Relaxed surfaces of Ba4TeSb2 (Cc)

Miller indices refer to the conventional cell with roughly a = 10.4 Å, b = 14.8 Å, c = 9.0 Å, beta = 125.3°. A slab's termination, or an adsorbate's site, needn't be the most stable one. Unless it was free, the lattice is the bulk crystal's, which may come from another functional.

A (11-1) slab (16 Ba, 8 Sb and 4 Te atoms), relaxed in r2SCAN+rVV10 with the first 11 atoms held:
28
Lattice="9.0458 0 0 -3.0276 8.526 0 0 0 29.7213" pbc="T T F"
Ba 4.115 1.151 12.573
Ba 2.552 5.561 12.581
Te 0.743 2.69 13.539
Ba 5.592 7.924 13.666
Te 5.266 4.242 14.435
Ba -0.408 5.847 15.286
Sb 2.286 7.993 15.369
Ba 2.804 2.1 16.347
Ba 7.327 2.104 16.349
Sb -2.28 7.996 17.247
Ba 4.096 5.776 17.351
Ba 5.664 1.807 7.956
Sb -0.867 3.804 8.076
Ba 1.389 6.067 8.946
Ba 5.871 6.213 8.958
Sb 3.755 3.704 9.919
Ba 0.969 1.618 10.065
Sb 3.756 8.473 10.547
Sb -0.803 6.971 11.467
Ba 7.06 3.669 11.582
Sb 0.726 4.248 18.19
Sb 5.33 2.754 18.887
Ba 1.132 7.964 19.069
Ba 8.4 1.141 19.991
Ba -1.987 5.687 20.034
Te 3.858 6.729 20.704
Ba 2.83 3.502 20.934
Te 2.107 0.181 21.608

A (010) slab (16 Ba, 8 Sb and 4 Te atoms), relaxed in r2SCAN+rVV10:
28
Lattice="9.0388 0 0 -2.9929 8.5363 0 0 0 30.57" pbc="T T F"
Ba 4.899 4.471 8.138
Te -0.806 4.064 8.866
Ba 0.709 7.219 9.283
Sb 3.562 2.017 9.787
Ba 0.189 0.771 10.461
Sb 3.885 6.739 10.543
Ba 1.708 4.223 11.617
Ba 6.338 4.363 11.689
Sb -0.722 7.046 12.531
Ba 5.011 0.627 12.557
Sb 8.271 2.138 13.478
Ba 5.049 7.083 14.148
Te 3.807 3.776 14.414
Ba 1.917 0.962 15.29
Ba 0.421 5.231 15.28
Te 2.31 8.045 16.156
Ba 6.545 2.815 16.422
Sb 6.774 6.406 17.092
Sb 0.774 2.777 18.039
Ba 3.515 4.895 18.013
Ba 7.834 0.095 18.881
Ba 0.212 8.491 18.953
Sb 5.381 2.471 20.027
Ba -1.307 5.039 20.109
Sb 2.065 6.285 20.783
Ba 2.206 2.951 21.287
Te -2.302 8.333 21.704
Ba 6.396 0.203 22.432

A (11-1) slab (32 Ba, 16 Sb and 8 Te atoms), relaxed in r2SCAN+rVV10 with the first 26 atoms held:
56
Lattice="9.0476 0 0 -2.9937 17.0486 0 0 0 30.5718" pbc="T T F"
Ba 4.087 0.64 12.321
Ba 7.114 9.164 12.321
Sb 0.749 6.954 12.542
Sb 3.776 15.478 12.542
Ba 2.735 4.261 13.424
Ba 7.413 4.258 13.432
Ba 1.393 12.783 13.432
Ba 5.762 12.786 13.424
Te 5.313 6.924 14.389
Te -0.708 15.448 14.389
Ba 8.623 0.604 14.517
Ba 2.602 9.128 14.517
Te 5.262 2.142 15.286
Te -0.758 10.666 15.286
Ba -0.374 6.952 16.136
Ba 2.653 15.476 16.136
Sb 0.746 3.695 16.22
Sb 3.773 12.219 16.22
Ba 2.558 0.916 17.2
Ba 4.068 5.18 17.198
Ba 5.585 9.44 17.2
Ba -1.953 13.704 17.198
Sb 2.278 7.997 18.097
Sb 5.305 16.522 18.097
Ba 7.1 2.731 18.202
Ba 1.079 11.256 18.202
Te 2.105 6.153 8.081
Ba 2.84 2.846 8.779
Ba 5.806 11.119 8.87
Sb 6.87 8.154 9.042
Sb 0.922 16.64 8.975
Ba 0.993 9.157 9.632
Ba -0.647 5.292 9.763
Ba 2.225 13.722 9.841
Ba 6.935 0.962 9.859
Ba 4.119 6.938 10.622
Sb -0.774 12.287 10.828
Ba -1.795 15.603 10.778
Sb 5.298 3.672 10.924
Sb 0.73 2.084 11.547
Sb 3.682 10.701 11.527
Sb 6.783 6.382 19.235
Sb 0.714 14.927 19.203
Ba 4.071 13.271 19.562
Sb 3.769 2.557 19.849
Ba 1.048 4.803 19.906
Sb 6.843 11.184 19.904
Ba 5.856 0.083 20.673
Ba 1.368 0.283 20.721
Ba 4.359 8.639 20.804
Ba 0.067 8.488 20.876
Te 2.247 11.207 21.611
Te 8.065 2.455 21.7
Ba -0.361 13.078 21.785
Ba 5.382 4.642 21.889
Te 2.488 6.444 22.509

A (20-1) slab (16 Ba, 8 Sb and 4 Te atoms), relaxed in r2SCAN+rVV10 with the first 11 atoms held:
28
Lattice="10.4361 0 0 0.0093 10.4361 0 0 0 26.1782" pbc="T T F"
Te 2.626 1.326 11.235
Sb 7.848 3.891 11.256
Ba 9.698 0.75 11.992
Ba 0.727 4.498 12.036
Sb 10.414 7.833 12.556
Ba 7.061 7.029 13.048
Ba 3.323 8.506 13.13
Sb 3.942 5.199 13.872
Te 6.512 10.418 13.85
Ba 7.081 3.346 14.608
Ba 3.332 1.884 14.651
Ba 9.445 3.007 8.251
Te 1.272 5.436 8.764
Sb 9.147 10.278 8.765
Ba 1.855 8.788 9.345
Ba 8.489 7.087 9.435
Sb 5.156 7.857 10.205
Ba 6.041 0.601 10.387
Ba 4.412 4.634 10.486
Sb 0.007 2.528 15.292
Ba 9.786 9.585 15.492
Ba 0.725 5.918 15.661
Te 7.835 6.889 16.523
Sb 2.557 8.843 16.716
Ba 4.66 5.863 17.111
Ba 5.776 9.865 17.165
Sb 4.857 2.584 17.664
Ba 1.804 1.422 18.187

A (10-1) slab (24 Ba, 12 Sb and 6 Te atoms), relaxed in r2SCAN+rVV10 with the first 16 atoms held:
42
Lattice="9.0458 0 0 0 14.7654 0 0 0 28.5946" pbc="T T F"
Ba 1.057 9.964 12.165
Ba 5.58 12.185 12.165
Ba 2.804 3.689 12.892
Ba 7.327 3.694 12.892
Sb 5.314 0.92 13.363
Sb 0.791 6.463 13.363
Ba 7.142 8.362 14.364
Te 3.771 10.178 14.43
Te 8.294 11.97 14.43
Ba 2.62 13.786 14.364
Sb 0.747 1.862 14.987
Sb 5.27 5.521 14.987
Ba 2.601 7.391 16.187
Ba 7.124 14.757 16.187
Ba 4.085 2.581 16.43
Ba 8.607 4.802 16.43
Ba 2.863 5.157 8.175
Ba 8.878 11.148 8.739
Ba 4.364 10.858 8.751
Sb 2.04 8.257 9.005
Sb 6.546 13.503 9.038
Ba 4.165 0.883 10.043
Te 0.914 3.113 10.047
Te 5.297 4.478 10.247
Ba 8.416 6.419 10.158
Sb 2.27 12.804 10.763
Sb 6.776 9.272 10.873
Ba 8.634 0.127 11.376
Ba 4.066 7.39 11.806
Ba 5.757 11.17 17.028
Ba 1.383 11.204 17.539
Sb 3.703 13.961 17.652
Sb 8.34 8.226 17.938
Ba 0.938 1.118 18.536
Ba 5.555 6.1 18.484
Te 6.847 2.787 18.714
Te 2.342 4.493 18.724
Sb 3.908 9.117 19.233
Sb 8.035 12.956 19.303
Ba 5.526 0.097 20.194
Ba 1.459 7.229 20.273
Ba 6.91 10.023 20.464

A (22-1) slab (24 Ba, 12 Sb and 6 Te atoms), relaxed in r2SCAN+rVV10 with the first 16 atoms held:
42
Lattice="9.0476 0 0 0.007 14.7523 0 0 0 28.5617" pbc="T T F"
Ba 7.976 2.634 12.126
Ba 3.47 4.707 12.168
Ba 4.96 0.016 12.35
Ba 0.381 7.393 12.493
Sb 2.278 1.818 13.648
Sb 6.777 5.507 13.667
Sb 8.309 10.171 14.196
Te 3.792 11.983 14.165
Ba 4.987 8.396 14.299
Ba 0.432 13.7 14.269
Te 6.762 0.919 15.263
Sb 2.272 6.483 15.266
Ba 0.292 3.707 15.759
Ba 4.661 3.706 15.768
Ba 1.955 10.013 16.394
Ba 6.497 12.086 16.436
Ba 0.651 12.143 8.172
Ba 6.115 0.176 8.347
Ba 2.041 7.25 8.428
Sb 8.608 9.147 9.307
Sb 3.67 12.951 9.416
Sb 5.227 2.886 9.892
Te 0.732 4.638 9.944
Ba 2.055 1.294 10.075
Ba 6.644 6.12 10.062
Sb 8.306 13.899 10.748
Te 3.885 8.175 10.997
Ba 6.294 10.973 11.173
Ba 1.723 10.995 11.614
Ba 3.44 0.036 16.865
Ba 7.95 7.295 17.024
Sb 0.756 12.855 17.818
Sb 5.265 9.312 17.955
Sb 2.259 2.92 18.387
Te 6.669 4.342 18.501
Ba 8.281 1.039 18.574
Ba 3.373 6.383 18.56
Te 0.98 8.633 19.562
Sb 5.57 13.856 19.613
Ba 3.211 11.365 19.836
Ba 7.674 11.049 19.887
Ba 4.69 2.278 20.402

A (021) slab (16 Ba, 8 Sb and 4 Te atoms), relaxed in r2SCAN+rVV10 with the first 11 atoms held:
28
Lattice="10.4361 0 0 -0.0061 10.4605 0 0 0 26.2213" pbc="T T F"
Ba 1.876 1.873 11.648
Ba 8.629 3.433 11.625
Te 9.117 0.014 12.414
Sb 1.331 5.224 12.416
Ba 8.552 7.059 13.118
Ba 1.931 8.58 13.103
Sb 5.237 7.838 13.725
Ba 5.928 0.734 14.327
Ba 4.47 4.486 14.268
Sb 2.583 1.307 15.001
Sb 7.823 3.923 14.978
Ba 3.333 1.35 8.021
Sb 0.355 2.536 8.64
Ba 0.543 5.861 9.144
Ba 9.849 9.78 9.121
Sb 2.685 8.896 9.605
Sb 7.823 6.847 9.764
Ba 4.537 5.967 10.555
Ba 5.943 9.539 10.78
Te 5.219 2.517 10.897
Ba 0.831 4.544 15.719
Ba 9.601 0.637 15.847
Te 0.049 7.843 16.042
Ba 7.112 6.958 16.789
Ba 3.421 8.904 16.865
Te 3.844 5.566 17.491
Sb 6.628 10.161 17.503
Ba 5.58 2.739 17.783

A (130) slab (24 Ba, 12 Sb and 6 Te atoms), relaxed in r2SCAN+rVV10 with the first 17 atoms held:
42
Lattice="9.0388 0 0 0.0301 14.7804 0 0 0 28.3838" pbc="T T F"
Ba 1.916 13.714 11.936
Ba 6.514 1.126 11.956
Ba 8.04 11.099 12.164
Ba 3.459 3.716 12.311
Te 5.304 12.931 13.424
Sb 0.776 1.83 13.468
Ba 7.979 4.694 14.009
Sb 2.252 6.487 13.993
Te 6.801 8.338 14.003
Ba 3.413 10.019 14.071
Sb 0.756 12.012 15.031
Sb 5.295 2.748 15.061
Ba 7.748 0.004 15.592
Ba 3.259 14.776 15.577
Ba 4.909 6.319 16.199
Ba 0.498 8.511 16.22
Ba 1.995 3.704 16.428
Ba 5.06 3.546 8.276
Ba 0.433 11.217 8.254
Te 2.466 5.284 9.222
Sb 6.974 9.408 9.307
Ba 5.131 12.234 9.635
Te 3.737 0.916 9.83
Ba 0.543 2.424 9.819
Sb 8.238 13.949 9.787
Sb 6.852 4.5 10.826
Ba 0.242 7.322 10.882
Ba 4.727 7.515 10.907
Sb 2.363 10.315 10.857
Ba 6.485 11.058 16.565
Te 8.33 5.642 17.772
Sb 3.84 9.118 17.797
Ba 6.532 2.749 18.211
Ba 2.126 11.966 18.25
Te 0.535 0.675 18.505
Sb 5.102 14.137 18.459
Sb 3.973 4.671 19.466
Sb 8.518 10.046 19.47
Ba 1.721 7.27 19.713
Ba 6.168 7.557 19.722
Ba 3.179 1.53 20.268
Ba 7.623 13.157 20.261

A (111) slab (24 Ba, 12 Sb and 6 Te atoms), relaxed in r2SCAN+rVV10 with the first 18 atoms held:
42
Lattice="9.0476 0 0 -0.0193 14.7718 0 0 0 28.2994" pbc="T T F"
Ba 1.96 3.648 11.874
Ba 6.47 11.032 11.875
Ba 4.96 1.139 12.162
Ba 0.405 13.714 12.194
Ba 3.293 7.42 12.8
Ba 7.662 7.412 12.803
Sb 0.73 10.131 13.316
Sb 5.282 4.623 13.36
Ba 7.976 2.639 14.32
Sb 2.278 0.913 14.372
Ba 3.381 12.09 14.366
Te 6.742 13.837 14.398
Te 0.766 5.553 14.916
Sb 5.272 9.232 14.96
Ba 3.47 3.637 16.137
Ba 7.988 11.025 16.136
Ba 1.94 8.515 16.424
Ba 6.452 6.319 16.456
Ba 7.599 9.004 8.075
Ba 3.176 5.854 8.158
Ba 1.633 0.209 8.683
Ba 6.221 14.693 8.656
Sb 3.961 2.703 8.919
Sb 8.502 12.099 8.92
Te 0.526 6.772 9.895
Sb 5.08 8.081 9.908
Ba 6.566 4.607 10.161
Ba 2.053 10.166 10.156
Sb 8.323 1.75 10.606
Te 3.818 13.044 10.595
Ba 0.265 0.145 17.473
Sb 6.846 2.897 17.506
Ba 4.629 14.723 17.49
Sb 2.317 11.858 17.572
Te 3.69 6.504 18.562
Sb 8.252 8.262 18.575
Ba 5.105 9.836 18.597
Ba 0.513 4.881 18.717
Sb 2.44 2.094 19.14
Te 6.933 12.742 19.074
Ba 4.992 3.794 20.117
Ba 0.426 10.92 20.115

A (11-2) slab (24 Ba, 12 Sb and 6 Te atoms), relaxed in r2SCAN+rVV10 with the first 17 atoms held:
42
Lattice="9.0476 0 0 0.0263 14.7804 0 0 0 28.2633" pbc="T T F"
Ba 0.425 0.006 11.844
Ba 4.975 7.388 11.839
Ba 3.401 2.7 12.16
Ba 8.007 4.766 12.193
Ba 1.661 11.079 12.73
Ba 6.339 11.072 12.725
Sb 8.325 8.299 13.306
Te 3.812 13.838 13.279
Ba 1.96 6.274 14.219
Ba 6.49 1.076 14.324
Sb 5.292 4.648 14.333
Sb 0.749 2.775 14.381
Te 3.761 9.249 14.892
Sb 8.328 12.96 14.864
Ba 1.948 0.005 16.099
Ba 6.472 7.403 16.104
Ba 0.4 10.097 16.419
Ba 1.684 12.593 8.066
Ba 6.191 9.634 8.168
Ba 4.632 3.802 8.637
Ba 0.26 3.505 8.666
Sb 2.528 0.988 8.888
Te 7.014 6.352 8.852
Sb 3.618 10.455 9.936
Sb 8.143 11.785 9.871
Ba 0.625 8.348 10.096
Ba 5.131 13.796 10.092
Te 6.831 1.956 10.525
Sb 2.331 5.464 10.465
Ba 5 12.177 16.449
Ba 3.307 3.771 17.342
Ba 7.681 3.597 17.403
Sb 5.351 0.796 17.477
Te 0.859 6.624 17.468
Sb 6.753 10.21 18.529
Sb 2.238 12.008 18.501
Ba 8.144 13.501 18.609
Ba 3.654 8.719 18.765
Sb 5.451 5.775 19.02
Te 0.941 1.686 19.063
Ba 7.946 7.545 20.08
Ba 3.519 14.618 20.054

A (13-1) slab (24 Ba, 12 Sb and 6 Te atoms), relaxed in r2SCAN+rVV10 with the first 17 atoms held:
42
Lattice="9.0458 0 0 -0.0371 14.7718 0 0 0 28.3712" pbc="T T F"
Ba 2.564 6.337 11.945
Ba 7.105 8.402 11.875
Ba 1.02 11.107 12.163
Ba 5.61 3.729 12.31
Sb 8.304 5.545 13.454
Te 3.734 9.252 13.481
Sb 6.809 0.932 13.993
Sb 2.205 13.826 13.988
Ba 1.069 2.635 14.063
Ba 5.543 12.217 14.087
Te 8.257 10.148 15.033
Sb 3.738 4.609 15.082
Ba 1.271 7.339 15.622
Ba 5.794 7.337 15.618
Ba 4.115 1.014 16.138
Ba 8.582 13.721 16.208
Ba 7.075 3.719 16.426
Ba 4.077 3.875 8.264
Ba 8.565 10.942 8.276
Te 6.599 2.067 9.305
Sb 2.033 12.767 9.281
Ba 3.912 9.872 9.575
Ba 8.408 5.075 9.741
Sb 5.265 6.465 9.817
Sb 0.812 8.261 9.824
Te 2.165 2.902 10.826
Sb 6.662 11.84 10.919
Ba 4.284 14.584 10.952
Ba 8.762 14.764 10.983
Ba 2.546 11.13 16.513
Sb 5.205 13.018 17.817
Te 0.68 1.755 17.89
Ba 2.426 4.679 18.243
Ba 6.883 10.12 18.276
Sb 8.443 6.688 18.435
Sb 3.923 8.016 18.45
Sb 0.469 12.062 19.448
Te 5.033 2.656 19.523
Ba 2.803 14.477 19.675
Ba 7.313 14.766 19.733
Ba 5.871 5.93 20.22
Ba 1.343 8.884 20.238

A (120) slab (32 Ba, 16 Sb and 8 Te atoms), relaxed in r2SCAN+rVV10 with the first 27 atoms held:
56
Lattice="9.0388 0 0 3.053 22.5719 0 0 0 28.648" pbc="T T F"
Ba 3.459 3.03 12.231
Sb 5.325 17.114 12.323
Ba 6.514 0.42 12.372
Ba 3.413 9.552 12.769
Ba 4.939 20.835 12.766
Te 6.801 7.889 13.02
Sb 9.794 11.691 13.335
Ba 3.259 14.509 13.35
Sb 2.252 6.07 13.36
Ba 7.778 14.519 13.362
Ba 11.063 18.311 13.484
Sb 0.776 1.397 13.724
Ba 7.979 4.312 13.713
Te 8.327 20.348 14.376
Ba 6.482 11.088 15.024
Sb 5.295 2.6 15.115
Ba 9.537 8.478 15.164
Ba 4.909 6.321 15.558
Ba 6.436 17.61 15.561
Te 9.824 15.947 15.812
Sb 3.779 19.749 16.127
Ba 6.282 22.566 16.142
Ba 7.748 0.005 16.154
Sb 5.275 14.127 16.152
Ba 1.995 3.797 16.276
Sb 3.799 9.454 16.516
Ba 1.963 12.37 16.505
Ba 4.985 2.063 8.295
Te 2.416 3.989 8.942
Ba 3.422 17.618 9.641
Sb 1.971 9.097 9.68
Ba 0.521 1.246 10.088
Ba 2.311 12.518 10.157
Te 6.792 22.313 10.292
Ba 4.41 6.446 10.435
Sb 6.787 3.621 10.527
Ba 9.339 6.208 10.457
Sb 11.221 20.578 10.63
Ba 8.001 10.271 10.91
Ba 8.124 18.786 10.866
Sb 10.009 15.812 10.955
Te 5.357 12.277 11.759
Te 8.297 5.959 17.121
Ba 3.666 16.531 17.847
Ba 9.296 19.313 17.81
Sb 8.506 10.64 18.025
Ba 6.591 3.143 18.247
Ba 7.686 14.293 18.35
Te 0.75 1.358 18.523
Ba 6.159 8.29 18.733
Ba 1.72 7.978 18.799
Sb 3.991 5.337 18.967
Sb 8.224 22.429 18.975
Sb 6.711 17.494 19.118
Ba 5.253 20.53 19.285
Ba 3.264 2.335 20.367

A (100) slab (24 Ba, 12 Sb and 6 Te atoms), relaxed in r2SCAN+rVV10 with the first 18 atoms held:
42
Lattice="9.0388 0 0 0 14.7654 0 0 0 28.2914" pbc="T T F"
Ba 6.405 3.694 11.855
Ba 1.886 11.072 11.855
Ba 0.437 6.403 12.168
Ba 4.956 8.362 12.168
Ba 7.748 0.008 12.754
Ba 3.229 14.757 12.754
Te 0.755 2.795 13.277
Te 5.274 11.97 13.277
Ba 3.491 4.802 14.234
Ba 8.01 9.964 14.234
Sb 6.792 6.463 14.38
Sb 2.272 8.302 14.38
Sb 5.245 1.862 14.876
Sb 0.725 12.903 14.876
Ba 7.902 3.689 16.123
Ba 3.383 11.076 16.123
Ba 1.933 0.98 16.436
Ba 6.452 13.786 16.436
Ba 7.652 1.408 8.052
Ba 3.132 13.357 8.052
Ba 6.197 7.219 8.642
Ba 1.677 7.547 8.642
Te 8.513 4.655 8.875
Te 3.994 10.111 8.875
Sb 5.114 0.613 9.917
Sb 0.595 14.153 9.917
Ba 2.167 2.72 10.055
Ba 6.686 12.045 10.055
Sb 3.8 5.636 10.466
Sb 8.319 9.129 10.466
Te 2.286 4.466 17.44
Ba 4.669 7.299 17.381
Ba 0.15 7.466 17.381
Te 6.805 10.3 17.44
Sb 8.25 0.93 18.554
Sb 3.731 13.835 18.554
Ba 5.106 2.381 18.697
Ba 0.587 12.384 18.697
Sb 6.887 5.336 19.041
Sb 2.368 9.429 19.041
Ba 0.376 3.606 20.112
Ba 4.896 11.16 20.112

A (110) slab (32 Ba, 16 Sb and 8 Te atoms), relaxed in r2SCAN+rVV10 with the first 26 atoms held:
56
Lattice="9.0476 0 0 3.0077 17.0387 0 0 0 30.5804" pbc="T T F"
Ba 7.114 3.581 12.317
Ba 4.094 12.1 12.317
Te 8.289 6.901 12.492
Te 5.269 15.42 12.492
Ba 4.099 1.203 13.434
Ba 2.602 5.467 13.443
Ba 10.127 9.722 13.434
Ba 8.63 13.986 13.443
Sb 0.749 2.671 14.343
Sb 6.777 11.191 14.343
Ba 5.585 7.949 14.509
Ba 11.613 16.468 14.509
Te 5.313 4.258 15.29
Te 2.293 12.777 15.29
Ba 8.674 5.787 16.136
Ba 5.654 14.306 16.136
Sb 2.278 8.008 16.207
Sb 8.305 16.527 16.207
Ba 2.735 2.094 17.117
Ba 7.413 2.099 17.123
Ba 4.393 10.619 17.123
Ba 8.763 10.613 17.117
Sb 6.783 7.964 18.081
Sb 3.763 16.483 18.081
Ba 4.068 5.824 18.202
Ba 10.095 14.343 18.202
Te 5.55 16.938 8.133
Ba 5.457 1.731 8.728
Ba 2.702 10.284 8.832
Sb 8.064 3.97 8.968
Sb 5.252 12.186 9.03
Ba 3.102 14.853 9.574
Ba 7.42 14.663 9.715
Ba 1.396 6.035 9.798
Ba 5.803 6.255 9.783
Ba 1.027 1.633 10.568
Sb 3.792 3.788 10.816
Sb 9.89 12.21 10.77
Ba 7.117 10.156 10.907
Sb 9.814 16.953 11.428
Sb 3.738 8.436 11.515
Sb 9.757 4.259 19.165
Sb 6.668 12.676 19.193
Ba 10.255 7.813 19.637
Te 5.299 2.752 19.733
Te 2.228 11.195 19.838
Ba 7.137 16.467 19.846
Ba 6.927 5.532 20.727
Ba 5.277 9.715 20.723
Ba 8.478 1.134 20.798
Ba 4.007 14.379 20.964
Sb 9.869 15.336 21.545
Sb 3.897 6.835 21.612
Ba 8.794 12.409 21.8
Ba 2.807 3.619 21.861
Te 2.181 0.296 22.472
